Relaxed structures: Pnma Co2Si(101) on I4/m Nb5Se4(110)

3 cells of Co2Si(101) on 4 of Nb5Se4(110), with [10-1] along [1-13]; the film is strained by +4.4% and −0.7% in the plane and −1.4% along its normal. The learned potential PET-MAD placed the film on the substrate, for up to three pairs of terminations. DFT then relaxed up to 6 Å on each side of the interface, with the rest of the substrate held and the rest of the film rigid, and the same atoms of each slab alone.

The interface (72 Co, 40 Nb, 32 Se and 36 Si atoms), relaxed in r2SCAN+rVV10:
180
Lattice="5.1664 7.0034 0 -8.6107 7.0034 0 0 0 38.4" pbc="T T F"
Se -3.444 5.51 7.357
Se 0 5.51 7.357
Se 3.444 5.51 7.357
Se -1.722 12.514 7.357
Nb 0 0.494 7.787
Nb -5.166 7.498 7.787
Nb -1.722 7.498 7.787
Nb 1.723 7.498 7.787
Se -1.721 2.446 8.053
Se 1.724 2.446 8.053
Se -3.443 9.45 8.053
Se 0.002 9.45 8.053
Nb -5.165 4.702 9.301
Nb -1.721 4.702 9.301
Nb 1.723 4.702 9.301
Nb -3.443 11.705 9.301
Nb -6.888 6.944 9.77
Nb -3.443 6.944 9.77
Nb 0.001 6.944 9.77
Nb 3.445 6.944 9.77
Nb 0 2.243 10.152
Nb -5.166 9.246 10.152
Nb -1.722 9.246 10.152
Nb 1.722 9.246 10.152
Se -3.444 4.592 11.345
Se 0 4.592 11.345
Se -5.166 11.595 11.345
Se -1.722 11.596 11.345
Nb -5.166 6.522 11.969
Nb -1.722 6.522 11.969
Nb 1.722 6.522 11.969
Nb -3.444 13.525 11.969
Se -1.722 1.567 12.097
Se -6.889 8.57 12.097
Se -3.444 8.57 12.097
Se 0 8.57 12.097
Se -5.166 5.437 14.338
Se -1.722 5.437 14.338
Se 1.722 5.437 14.338
Se -3.444 12.44 14.338
Nb -6.889 7.485 14.465
Nb -3.444 7.485 14.465
Nb 0 7.485 14.465
Nb 3.444 7.485 14.465
Se -0.021 2.404 15.137
Se -5.156 9.407 15.09
Se -1.739 9.393 15.134
Se 1.734 9.416 15.126
Nb -0.053 4.797 16.249
Nb 3.499 4.775 16.231
Nb -1.753 11.764 16.227
Nb -3.386 4.768 16.311
Nb -0.002 0.043 16.698
Nb -5.151 7.022 16.669
Nb -1.738 7.03 16.749
Nb 1.765 7.036 16.691
Nb -6.857 9.304 17.133
Nb 0.01 9.276 17.13
Nb -1.72 2.345 17.207
Nb -3.486 9.313 17.18
Se 1.772 4.717 18.184
Se -5.17 4.586 18.261
Se -3.43 11.729 18.298
Se -1.798 4.727 18.518
Nb -6.778 6.576 18.893
Nb 0.078 6.533 18.98
Se 1.647 8.624 19.007
Se 0.092 1.801 19.072
Nb -3.665 6.643 19.069
Nb 3.477 6.67 19.135
Se -1.756 8.66 19.116
Se -5.245 8.843 19.113
Co -2.12 2.479 20.542
Co -5.074 4.975 20.54
Co -8.037 7.32 20.795
Co -2.497 5.132 20.895
Si 2.138 5.204 21.032
Co -5.461 7.472 21.008
Co 0.325 2.821 21.13
Co -5.696 10.108 21.121
Co 1.614 7.428 21.24
Co -2.861 7.864 21.154
Co -0.049 5.459 21.324
Si -0.63 7.654 21.316
Co -1.289 9.886 21.342
Si -3.507 10.098 21.267
Co -4.21 12.277 21.327
Si -3.958 3.319 21.619
Si -1.788 12.486 21.587
Si 3.887 7.799 21.818
Si -4.023 6.229 22.283
Si -1.23 3.823 22.378
Si -6.879 8.604 22.426
Co 1.349 4.107 22.863
Co -1.651 6.46 22.863
Co -4.417 8.786 22.859
Co 2.556 9.077 23.047
Co -0.277 11.416 23.016
Co 2.918 6.267 23.149
Co 0.15 8.753 23.12
Co -3.16 13.684 23.111
Co -2.754 11.062 23.167
Si 0.682 6.447 23.306
Si -2.153 8.77 23.329
Si -5.025 11.055 23.293
Co -5.843 6.88 23.549
Co -0.121 2.203 23.609
Co -3.012 4.576 23.561
Co -0.526 4.782 24.387
Co -3.397 7.113 24.438
Co -6.242 9.456 24.465
Si 3.864 7.606 24.78
Si 1.023 9.995 24.835
Si -1.849 12.329 24.825
Co -1.237 10.074 24.946
Co 1.945 4.981 24.999
Co -0.909 7.331 24.967
Co 1.612 7.732 24.954
Co -3.77 9.659 24.988
Co -4.13 12.369 24.962
Co -1.918 2.828 25.267
Co -4.794 5.179 25.263
Co -7.663 7.511 25.276
Si 0.529 3.123 25.594
Si -2.332 5.446 25.583
Si -5.213 7.767 25.584
Si 0.524 6.163 26.329
Si -2.346 8.497 26.329
Si -5.216 10.832 26.329
Co 2.99 6.47 26.672
Co 0.12 8.804 26.672
Co -2.75 11.139 26.672
Co -0.551 1.594 27.005
Co -3.421 3.928 27.005
Co -0.892 4.298 26.956
Co -6.291 6.263 27.005
Co -3.763 6.633 26.956
Co -6.633 8.967 26.956
Si 2.355 8.692 27.149
Si -0.515 11.027 27.149
Si -3.385 13.361 27.149
Co 1.575 4.49 27.455
Co -1.295 6.824 27.455
Co -4.165 9.159 27.455
Co 1.164 7.1 28.312
Co -1.706 9.435 28.312
Co -4.576 11.769 28.312
Si 0.395 2.89 28.673
Si -2.475 5.224 28.673
Si -5.346 7.559 28.673
Co -1.872 2.972 28.82
Co -4.742 5.307 28.82
Co -7.612 7.641 28.82
Co 3.624 7.285 28.873
Co 0.753 9.619 28.873
Co -2.117 11.954 28.873
Co -0.212 5.135 29.116
Co -3.082 7.469 29.116
Co -5.952 9.803 29.116
Si 2.163 5.372 29.441
Si -0.708 7.707 29.441
Si -3.578 10.041 29.441
Si 2.319 8.629 30.414
Si -0.551 10.964 30.414
Si -3.421 13.298 30.414
Co -0.498 1.71 30.574
Co -3.368 4.045 30.574
Co -6.238 6.379 30.574
Co 1.126 3.798 30.79
Co -1.745 6.132 30.79
Co 0.785 6.642 30.756
Co -4.615 8.467 30.79
Co -2.085 8.976 30.756
Co -4.955 11.31 30.756
Si -1.112 3.938 30.898
Si -3.982 6.272 30.898
Si -6.853 8.607 30.898
Co 3.088 6.592 31.111
Co 0.218 8.926 31.111
Co -2.652 11.261 31.111

The strained slab of Pnma Co2Si(101) alone (72 Co and 36 Si atoms), relaxed in r2SCAN+rVV10:
108
Lattice="5.1664 7.0034 0 -8.6107 7.0034 0 0 0 24" pbc="T T F"
Co -1.984 2.759 6.854
Co -4.854 5.093 6.854
Co -7.724 7.428 6.854
Si 2.216 5.397 7.001
Si -0.654 7.731 7.001
Si -3.524 10.066 7.001
Co 0.287 2.671 7.202
Co -2.583 5.005 7.202
Co -0.025 5.522 7.183
Co -5.454 7.339 7.202
Co -2.896 7.856 7.183
Co -5.766 10.191 7.183
Co 1.578 7.593 7.409
Co -1.292 9.928 7.409
Co -4.163 12.262 7.409
Si 3.915 7.671 7.503
Si 1.045 10.005 7.503
Si -1.825 12.34 7.503
Si -1.077 3.96 8.533
Si -3.947 6.294 8.533
Si -6.817 8.629 8.533
Co 1.308 4.17 8.826
Co -1.562 6.505 8.826
Co -4.432 8.839 8.826
Co 2.622 9.034 9.09
Co -0.249 11.368 9.09
Co -3.119 13.703 9.09
Co 2.973 6.35 9.159
Co 0.103 8.684 9.159
Co -2.767 11.019 9.159
Si 0.707 6.428 9.286
Si -2.164 8.763 9.286
Si -5.034 11.097 9.286
Co -0.08 2.226 9.663
Co -2.951 4.561 9.663
Co -5.821 6.895 9.663
Co -0.473 4.835 10.511
Co -3.343 7.169 10.511
Co -6.214 9.504 10.511
Si 3.901 7.633 10.806
Si 1.03 9.968 10.806
Si -1.84 12.302 10.806
Co 1.989 5.017 10.998
Co -0.881 7.352 10.998
Co 1.638 7.723 10.976
Co -3.751 9.686 10.998
Co -1.232 10.058 10.976
Co -4.103 12.392 10.976
Co -1.902 2.841 11.306
Co -4.772 5.175 11.306
Co -7.642 7.51 11.306
Si 0.557 3.135 11.639
Si -2.313 5.469 11.639
Si -5.184 7.804 11.639
Si 0.543 6.173 12.359
Si -2.327 8.507 12.359
Si -5.197 10.842 12.359
Co 3.009 6.48 12.701
Co 0.139 8.814 12.701
Co -2.731 11.149 12.701
Co -0.532 1.604 13.034
Co -3.402 3.938 13.034
Co -0.874 4.308 12.986
Co -6.273 6.273 13.034
Co -3.744 6.643 12.986
Co -6.614 8.977 12.986
Si 2.374 8.702 13.179
Si -0.496 11.037 13.179
Si -3.367 13.371 13.179
Co 1.594 4.5 13.485
Co -1.276 6.834 13.485
Co -4.147 9.169 13.485
Co 1.183 7.11 14.343
Co -1.687 9.445 14.343
Co -4.558 11.779 14.343
Si 0.414 2.9 14.703
Si -2.457 5.234 14.703
Si -5.327 7.569 14.703
Co -1.853 2.982 14.85
Co -4.723 5.317 14.85
Co -7.593 7.651 14.85
Co 3.642 7.295 14.903
Co 0.772 9.629 14.903
Co -2.098 11.963 14.903
Co -0.193 5.144 15.146
Co -3.063 7.479 15.146
Co -5.933 9.813 15.146
Si 2.181 5.382 15.471
Si -0.689 7.717 15.471
Si -3.559 10.051 15.471
Si 2.338 8.639 16.444
Si -0.532 10.974 16.444
Si -3.403 13.308 16.444
Co -0.479 1.72 16.604
Co -3.349 4.055 16.604
Co -6.22 6.389 16.604
Co 1.145 3.808 16.82
Co -1.726 6.142 16.82
Co 0.804 6.652 16.786
Co -4.596 8.477 16.82
Co -2.066 8.986 16.786
Co -4.936 11.32 16.786
Si -1.094 3.948 16.928
Si -3.964 6.282 16.928
Si -6.834 8.617 16.928
Co 3.107 6.602 17.141
Co 0.237 8.936 17.141
Co -2.634 11.271 17.141

The interface (72 Co, 40 Nb, 32 Se and 36 Si atoms), relaxed in r2SCAN+rVV10:
180
Lattice="5.1664 7.0034 0 -8.6107 7.0034 0 0 0 38.4" pbc="T T F"
Se -3.444 5.51 7.213
Se 0 5.51 7.213
Se 3.444 5.51 7.213
Se -1.722 12.514 7.213
Nb 0 0.494 7.643
Nb -5.166 7.498 7.643
Nb -1.722 7.498 7.643
Nb 1.723 7.498 7.643
Se -1.721 2.446 7.909
Se 1.724 2.446 7.909
Se -3.443 9.45 7.909
Se 0.002 9.45 7.909
Nb -5.165 4.702 9.157
Nb -1.721 4.702 9.157
Nb 1.723 4.702 9.157
Nb -3.443 11.705 9.157
Nb -6.888 6.944 9.626
Nb -3.443 6.944 9.626
Nb 0.001 6.944 9.626
Nb 3.445 6.944 9.626
Nb 0 2.243 10.008
Nb -5.166 9.246 10.008
Nb -1.722 9.246 10.008
Nb 1.722 9.246 10.008
Se -3.444 4.592 11.201
Se 0 4.592 11.201
Se -5.166 11.595 11.201
Se -1.722 11.596 11.201
Nb -5.166 6.522 11.825
Nb -1.722 6.522 11.825
Nb 1.722 6.522 11.825
Nb -3.444 13.525 11.825
Se -1.722 1.567 11.953
Se -6.889 8.57 11.953
Se -3.444 8.57 11.953
Se 0 8.57 11.953
Se -5.166 5.437 14.194
Se -1.722 5.437 14.194
Se 1.722 5.437 14.194
Se -3.444 12.44 14.194
Nb -6.889 7.485 14.321
Nb -3.444 7.485 14.321
Nb 0 7.485 14.321
Nb 3.444 7.485 14.321
Se -5.168 9.42 14.926
Se -0.026 2.366 15.044
Se -1.686 9.385 15.045
Se 1.71 9.396 14.975
Nb -3.465 4.766 16.069
Nb 0.02 4.777 16.079
Nb 3.451 4.762 16.1
Nb -1.742 11.782 16.131
Nb -5.184 7.027 16.545
Nb -1.725 7.039 16.554
Nb 1.725 7.004 16.574
Nb -3.439 13.994 16.583
Nb -6.811 9.307 16.997
Nb -3.51 9.339 17.002
Nb -1.852 2.25 17.08
Nb 0.14 9.275 17.116
Se -1.721 4.694 18.042
Se 1.708 4.666 18.144
Se -5.191 4.661 18.162
Se -3.421 11.753 18.299
Nb -3.51 6.562 18.74
Se -0.04 1.526 18.805
Nb 0.033 6.614 18.901
Se -1.757 8.663 18.856
Se -5.135 8.865 18.912
Nb 3.328 6.567 18.964
Nb -6.76 6.578 19.083
Se 1.769 8.919 19.203
Si -1.757 5.017 20.639
Co -2.124 7.534 20.813
Co -3.463 12.043 20.811
Si 1.091 2.694 20.89
Co 0.667 5.2 20.855
Si -4.723 7.211 20.861
Co -0.281 0.803 21.012
Co 2.19 7.404 21.032
Co -5.196 9.928 20.957
Co -6.064 5.394 21.136
Co -3.172 3.16 21.165
Co -0.656 9.723 21.204
Si 2.95 5.189 21.379
Si -2.893 9.873 21.435
Si 0.009 7.473 21.556
Co -0.724 3.425 21.811
Co -3.547 5.625 21.753
Co -6.482 7.986 21.845
Co -1.149 5.892 22.638
Si -7.739 6.308 22.617
Co -3.996 8.269 22.617
Si -1.956 1.718 22.661
Co 1.767 3.671 22.713
Si -4.802 4.02 22.742
Co 1.331 6.146 23.034
Co 3.837 6.543 22.963
Co -4.387 10.846 23.037
Co -1.895 11.17 23.011
Co -1.559 8.442 23.08
Co 0.979 8.829 23.059
Co 0.262 1.608 23.341
Co -2.587 3.92 23.411
Co -5.44 6.244 23.361
Si -2.974 6.566 23.741
Si -0.106 4.251 23.79
Si -5.796 8.96 23.765
Si 2.803 5.03 24.415
Si -0.115 7.291 24.428
Si -2.98 9.656 24.42
Co 2.362 7.59 24.717
Co -0.534 9.94 24.73
Co -3.377 12.306 24.7
Co -1.194 2.707 25.102
Co 1.333 3.064 25.095
Co -4.061 5.049 25.096
Co -1.54 5.419 25.097
Co -6.924 7.392 25.056
Co -4.401 7.751 25.078
Si -0.573 0.478 25.244
Si -6.323 5.144 25.253
Si 1.708 9.801 25.266
Co 0.938 5.615 25.569
Co -1.945 7.958 25.583
Co -4.81 10.31 25.567
Co 3.386 5.849 26.43
Co 0.516 8.184 26.43
Co -2.354 10.518 26.43
Si -0.254 4.006 26.761
Si -3.125 6.341 26.761
Si -5.995 8.675 26.761
Co 0.358 1.767 26.932
Co -2.512 4.101 26.932
Co -5.382 6.436 26.932
Co 2.997 8.394 26.941
Co 0.127 10.728 26.941
Co -2.744 13.063 26.941
Co 1.978 3.892 27.264
Co -0.893 6.226 27.264
Co -3.763 8.561 27.264
Si 1.582 6.537 27.575
Si -1.289 8.872 27.575
Si -4.159 11.206 27.575
Si 4.431 7.219 28.264
Si 1.56 9.553 28.264
Si -1.31 11.888 28.264
Co -1.135 2.862 28.644
Co -4.005 5.197 28.644
Co -6.875 7.531 28.644
Co 3.005 5.35 28.944
Co 0.135 7.684 28.944
Co -2.735 10.019 28.944
Co 0.497 5.02 28.971
Co -2.374 7.354 28.971
Co -5.244 9.689 28.971
Si 1.107 2.753 29.186
Si -1.763 5.087 29.186
Si -4.633 7.422 29.186
Co 2.592 7.856 29.409
Co -0.278 10.19 29.409
Co -3.148 12.525 29.409
Co -0.116 1.119 30.247
Co -2.986 3.453 30.247
Co -5.856 5.788 30.247
Co -0.484 3.64 30.738
Co -3.354 5.975 30.738
Si 1.41 6.294 30.698
Co -6.224 8.309 30.738
Si -1.46 8.629 30.698
Si -4.331 10.963 30.698
Co 2.039 4.098 30.753
Co -0.831 6.433 30.753
Co -3.701 8.767 30.753
Co 3.717 6.251 31.038
Co 0.846 8.585 31.038
Co -2.024 10.919 31.038
Si -1.899 1.848 31.319
Si -4.77 4.183 31.319
Si -7.64 6.517 31.319

The strained slab of Pnma Co2Si(101) alone (72 Co and 36 Si atoms), relaxed in r2SCAN+rVV10:
108
Lattice="5.1664 7.0034 0 -8.6107 7.0034 0 0 0 24" pbc="T T F"
Si 1.076 2.615 6.678
Si -1.794 4.951 6.677
Si -4.665 7.283 6.678
Co 0.649 5.205 6.956
Co -2.221 7.539 6.956
Co -5.091 9.874 6.956
Co 2.342 7.353 7.249
Co -0.528 9.688 7.249
Co -3.398 12.022 7.249
Co -0.348 0.808 7.252
Co -3.218 3.143 7.252
Si 2.959 5.16 7.256
Co -6.088 5.476 7.252
Si 0.089 7.495 7.257
Si -2.782 9.829 7.257
Co -0.703 3.347 7.75
Co -3.573 5.681 7.751
Co -6.443 8.015 7.75
Co 1.769 3.59 8.608
Co -1.101 5.924 8.609
Co -3.972 8.258 8.608
Si -1.921 1.702 8.799
Si -4.791 4.036 8.8
Si -7.661 6.37 8.799
Co 3.865 6.441 9.046
Co 0.995 8.775 9.045
Co -1.875 11.11 9.046
Co 1.346 6.091 9.055
Co -1.525 8.425 9.055
Co -4.395 10.76 9.055
Co 0.329 1.591 9.365
Co -2.542 3.926 9.366
Co -5.412 6.26 9.365
Si -0.077 4.218 9.733
Si -2.947 6.553 9.733
Si -5.817 8.887 9.732
Si 2.771 4.917 10.418
Si -0.099 7.252 10.418
Si -2.969 9.586 10.418
Co 2.366 7.536 10.73
Co -0.504 9.87 10.73
Co -3.374 12.205 10.73
Co -1.17 2.667 11.076
Co 1.354 3.049 11.069
Co -4.04 5.002 11.076
Co -1.516 5.383 11.07
Co -6.91 7.336 11.076
Co -4.387 7.718 11.069
Si 4.606 7.427 11.245
Si 1.736 9.761 11.245
Si -1.134 12.096 11.245
Co 0.946 5.577 11.58
Co -1.925 7.911 11.58
Co -4.795 10.246 11.58
Co 3.404 5.807 12.423
Co 0.534 8.142 12.423
Co -2.337 10.476 12.423
Si -0.237 3.964 12.753
Si -3.107 6.298 12.753
Si -5.977 8.633 12.753
Co 0.376 1.724 12.924
Co -2.494 4.059 12.924
Co -5.364 6.393 12.924
Co 3.015 8.351 12.933
Co 0.144 10.686 12.933
Co -2.726 13.02 12.933
Co 1.995 3.85 13.257
Co -0.875 6.184 13.257
Co -3.745 8.518 13.257
Si 1.599 6.495 13.567
Si -1.271 8.829 13.567
Si -4.141 11.164 13.567
Si 4.448 7.176 14.257
Si 1.578 9.511 14.257
Si -1.292 11.845 14.257
Co -1.117 2.82 14.636
Co -3.987 5.155 14.636
Co -6.857 7.489 14.636
Co 3.023 5.307 14.936
Co 0.153 7.642 14.936
Co -2.717 9.976 14.936
Co 0.514 4.978 14.963
Co -2.356 7.312 14.963
Co -5.226 9.646 14.963
Si 1.125 2.711 15.179
Si -1.745 5.045 15.179
Si -4.615 7.379 15.179
Co 2.61 7.814 15.402
Co -0.26 10.148 15.402
Co -3.131 12.482 15.402
Co -0.098 1.076 16.239
Co -2.968 3.411 16.239
Co -5.838 5.745 16.239
Co -0.466 3.598 16.731
Co 2.057 4.056 16.745
Co -3.336 5.932 16.731
Si 1.428 6.252 16.69
Co -0.813 6.39 16.745
Co -6.207 8.267 16.731
Si -1.443 8.586 16.69
Co -3.683 8.725 16.745
Si -4.313 10.921 16.69
Co 3.734 6.208 17.03
Co 0.864 8.543 17.03
Co -2.006 10.877 17.03
Si -1.882 1.806 17.311
Si -4.752 4.14 17.311
Si -7.622 6.475 17.311

The interface (72 Co, 40 Nb, 32 Se and 36 Si atoms), relaxed in r2SCAN+rVV10:
180
Lattice="5.1664 7.0034 0 -8.6107 7.0034 0 0 0 38.4" pbc="T T F"
Se -3.444 5.51 6.995
Se 0 5.51 6.995
Se 3.444 5.51 6.995
Se -1.722 12.514 6.995
Nb 0 0.494 7.424
Nb -5.166 7.498 7.424
Nb -1.722 7.498 7.424
Nb 1.723 7.498 7.424
Se -1.721 2.446 7.69
Se 1.724 2.446 7.69
Se -3.443 9.45 7.69
Se 0.002 9.45 7.69
Nb -5.165 4.702 8.938
Nb -1.721 4.702 8.938
Nb 1.723 4.702 8.938
Nb -3.443 11.705 8.938
Nb -6.888 6.944 9.408
Nb -3.443 6.944 9.408
Nb 0.001 6.944 9.408
Nb 3.445 6.944 9.408
Nb 0 2.243 9.79
Nb -5.166 9.246 9.79
Nb -1.722 9.246 9.79
Nb 1.722 9.246 9.79
Se -3.444 4.592 10.983
Se 0 4.592 10.983
Se -5.166 11.595 10.983
Se -1.722 11.596 10.983
Nb -5.166 6.522 11.607
Nb -1.722 6.522 11.607
Nb 1.722 6.522 11.607
Nb -3.444 13.525 11.607
Se -1.722 1.567 11.734
Se -6.889 8.57 11.734
Se -3.444 8.57 11.734
Se 0 8.57 11.734
Se -5.166 5.437 13.976
Se -1.722 5.437 13.976
Se 1.722 5.437 13.976
Se -3.444 12.44 13.976
Nb -6.889 7.485 14.103
Nb -3.444 7.485 14.103
Nb 0 7.485 14.103
Nb 3.444 7.485 14.103
Se -5.199 9.413 14.731
Se -1.717 9.406 14.745
Se 1.733 9.405 14.728
Se 0 2.388 14.819
Nb -3.422 4.761 15.862
Nb 0.009 4.775 15.921
Nb 3.412 4.763 15.889
Nb -1.725 11.787 15.86
Nb -5.155 7.042 16.313
Nb -1.695 7.049 16.317
Nb 5.141 7.014 16.339
Nb 1.708 7.013 16.378
Nb -3.494 9.328 16.749
Nb -1.792 2.268 16.827
Nb 0.058 9.331 16.78
Nb -6.827 9.295 16.852
Se -5.15 4.694 17.891
Se -1.694 4.657 17.936
Se -3.475 11.723 17.925
Se 1.66 4.64 18.073
Nb -3.366 6.626 18.529
Nb -6.861 6.536 18.566
Se -1.729 8.744 18.58
Se -0.059 1.56 18.657
Nb 3.288 6.534 18.709
Nb -0.047 6.659 18.686
Se 1.675 8.741 18.809
Se -5.079 8.821 18.769
Co -1.649 5.076 20.315
Co 1.103 5.344 20.434
Co -4.549 7.303 20.601
Co -1.882 7.76 20.592
Co 1.157 2.606 20.714
Si -3.887 5.072 20.68
Co -4.723 10.143 20.7
Co -0.411 0.473 20.769
Si -1.083 2.912 20.77
Co -3.333 2.886 20.877
Co -6.165 5.254 20.938
Si -6.763 7.432 20.97
Si -3.392 12.018 21.118
Si 2.356 7.149 21.227
Si -0.52 9.538 21.346
Si -0.452 6.495 21.781
Si 2.377 4.169 21.965
Si -3.384 8.852 21.975
Co -0.091 4.079 22.317
Co -2.932 6.306 22.297
Co -5.774 8.708 22.418
Co -1.75 1.767 22.621
Co 3.797 6.079 22.625
Co 0.96 8.363 22.592
Co -1.989 10.747 22.554
Co -4.624 4.148 22.665
Si 0.528 1.726 22.812
Si -2.35 4.057 22.809
Co -7.554 6.391 22.754
Si -5.214 6.396 22.822
Co 1.344 5.913 23.072
Co -1.502 8.209 23.088
Co -4.384 10.629 23.157
Co -1.127 5.694 23.92
Co 1.706 3.35 23.987
Co -4.003 7.975 23.995
Si 2.501 7.5 24.334
Si -0.372 9.836 24.302
Si -3.249 12.151 24.42
Co -0.4 0.438 24.476
Co -3.266 2.755 24.469
Co -0.747 3.153 24.486
Co -6.141 5.089 24.471
Co -3.595 5.475 24.502
Co -6.484 7.81 24.52
Co 3.122 5.289 24.796
Co 0.267 7.625 24.795
Co -2.598 9.941 24.789
Si 0.67 5.023 25.116
Si -2.175 7.337 25.126
Si -5.071 9.664 25.118
Si 0.695 1.964 25.854
Si -2.175 4.299 25.854
Si -5.045 6.633 25.854
Co -1.766 1.684 26.188
Co -4.636 4.019 26.188
Co -7.506 6.353 26.188
Co 2.102 3.819 26.493
Co -0.768 6.153 26.493
Co 1.763 6.533 26.51
Co -3.638 8.488 26.493
Co -1.108 8.867 26.51
Co -3.978 11.202 26.51
Si 4.031 6.456 26.654
Si 1.161 8.791 26.654
Si -1.71 11.125 26.654
Co -0.368 3.619 27.032
Co -3.238 5.954 27.032
Co -6.108 8.288 27.032
Co 0.063 1.067 27.851
Co -2.807 3.401 27.851
Co -5.677 5.736 27.851
Si 0.827 5.25 28.207
Si -2.043 7.584 28.207
Si -4.913 9.918 28.207
Co 3.093 5.155 28.335
Co 0.222 7.49 28.335
Co 2.745 7.842 28.332
Co -2.648 9.824 28.335
Co -0.125 10.177 28.332
Co -2.995 12.511 28.332
Co 1.445 3.021 28.693
Co -1.425 5.356 28.693
Co -4.295 7.69 28.693
Si -0.992 2.722 29.069
Si -3.862 5.057 29.069
Si -6.733 7.391 29.069
Si 4.244 6.755 29.615
Si 1.373 9.09 29.615
Si -1.497 11.424 29.615
Co 1.755 6.444 30.096
Co -1.115 8.778 30.096
Co -3.986 11.113 30.096
Co 0.118 4.338 30.312
Co -2.752 6.672 30.312
Co -5.623 9.007 30.312
Co 0.443 1.543 30.357
Co -2.428 3.878 30.357
Co -5.298 6.212 30.357
Si 2.382 4.229 30.491
Si -0.489 6.564 30.491
Si -3.359 8.898 30.491
Co 3.156 8.361 30.755
Co 0.285 10.695 30.755
Co -2.585 13.03 30.755
Co 3.629 5.861 31.485
Co 0.758 8.195 31.485
Co -2.112 10.53 31.485

The strained slab of Pnma Co2Si(101) alone (72 Co and 36 Si atoms), relaxed in r2SCAN+rVV10:
108
Lattice="5.1664 7.0034 0 -8.6107 7.0034 0 0 0 24" pbc="T T F"
Si -0.994 2.755 6.505
Si -3.864 5.089 6.505
Si -6.734 7.424 6.505
Co 1.252 2.608 6.65
Co -1.619 4.943 6.65
Co 0.953 5.38 6.641
Co -4.489 7.277 6.65
Co -1.918 7.714 6.641
Co -4.788 10.049 6.641
Co -0.403 0.529 6.88
Co -3.274 2.863 6.88
Co -6.144 5.198 6.88
Si 2.313 7.218 7.183
Si -0.558 9.552 7.184
Si -3.428 11.887 7.183
Si 2.371 4.2 7.907
Si -0.499 6.534 7.907
Si -3.37 8.869 7.907
Co -0.077 3.94 8.298
Co -2.948 6.274 8.298
Co -5.818 8.609 8.298
Co -1.767 1.767 8.599
Co -4.638 4.101 8.599
Co 3.779 6.074 8.564
Co -7.508 6.436 8.599
Co 0.909 8.408 8.564
Co -1.961 10.743 8.564
Si 0.522 1.695 8.723
Si -2.348 4.03 8.723
Si -5.219 6.364 8.723
Co 1.336 5.914 9.09
Co -1.534 8.248 9.09
Co -4.404 10.583 9.09
Co 1.721 3.304 9.93
Co -1.149 5.638 9.93
Co -4.019 7.973 9.93
Si 2.502 7.502 10.28
Si -0.368 9.836 10.28
Si -3.238 12.171 10.28
Co -0.397 0.422 10.423
Co -3.267 2.757 10.423
Co -0.744 3.117 10.448
Co -6.138 5.091 10.423
Co -3.615 5.451 10.449
Co -6.485 7.785 10.448
Co 3.132 5.273 10.76
Co 0.262 7.608 10.76
Co -2.609 9.942 10.76
Si 0.674 4.983 11.081
Si -2.196 7.317 11.081
Si -5.066 9.652 11.081
Si 0.696 1.952 11.806
Si -2.174 4.286 11.806
Si -5.045 6.621 11.806
Co -1.765 1.671 12.141
Co -4.635 4.006 12.141
Co -7.506 6.34 12.141
Co 2.103 3.806 12.445
Co -0.767 6.141 12.445
Co -3.637 8.475 12.445
Co 1.763 6.52 12.462
Co -1.107 8.855 12.462
Co -3.977 11.189 12.462
Si 4.032 6.444 12.607
Si 1.161 8.778 12.607
Si -1.709 11.113 12.607
Co -0.367 3.607 12.984
Co -3.237 5.941 12.984
Co -6.107 8.276 12.984
Co 0.064 1.054 13.803
Co -2.806 3.389 13.803
Co -5.677 5.723 13.803
Si 0.828 5.237 14.16
Si -2.042 7.571 14.16
Si -4.912 9.906 14.16
Co 3.093 5.143 14.288
Co 0.223 7.477 14.288
Co 2.746 7.83 14.284
Co -2.647 9.812 14.288
Co -0.124 10.164 14.284
Co -2.995 12.499 14.284
Co 1.446 3.009 14.645
Co -1.424 5.343 14.645
Co -4.295 7.678 14.645
Si -0.991 2.71 15.021
Si -3.862 5.044 15.021
Si -6.732 7.379 15.021
Si 4.244 6.743 15.567
Si 1.374 9.077 15.567
Si -1.496 11.412 15.567
Co 1.756 6.431 16.048
Co -1.115 8.766 16.048
Co -3.985 11.1 16.048
Co 0.443 1.531 16.309
Co -2.427 3.865 16.309
Co 0.118 4.325 16.264
Co -5.297 6.2 16.309
Co -2.752 6.66 16.264
Co -5.622 8.994 16.264
Si 2.382 4.217 16.443
Si -0.488 6.551 16.443
Si -3.358 8.886 16.443
Co 3.156 8.348 16.707
Co 0.286 10.683 16.707
Co -2.584 13.017 16.707
Co 3.629 5.848 17.437
Co 0.759 8.183 17.437
Co -2.111 10.517 17.437
